Relaxed crystal structures

Ca2HgSi (Fm-3m), relaxed in r2SCAN:
{"group": "Fm-3m", "cell": {"a": 7.358}, "sites": [["Ca", "8c", 0.25, 0.25, 0.25], ["Hg", "4a", 0, 0, 0], ["Si", "4b", 0.5, 0.5, 0.5]]}

Ba2HgSi (Fm-3m), relaxed in r2SCAN:
{"group": "Fm-3m", "cell": {"a": 8.166}, "sites": [["Ba", "8c", 0.25, 0.25, 0.25], ["Hg", "4a", 0, 0, 0], ["Si", "4b", 0.5, 0.5, 0.5]]}
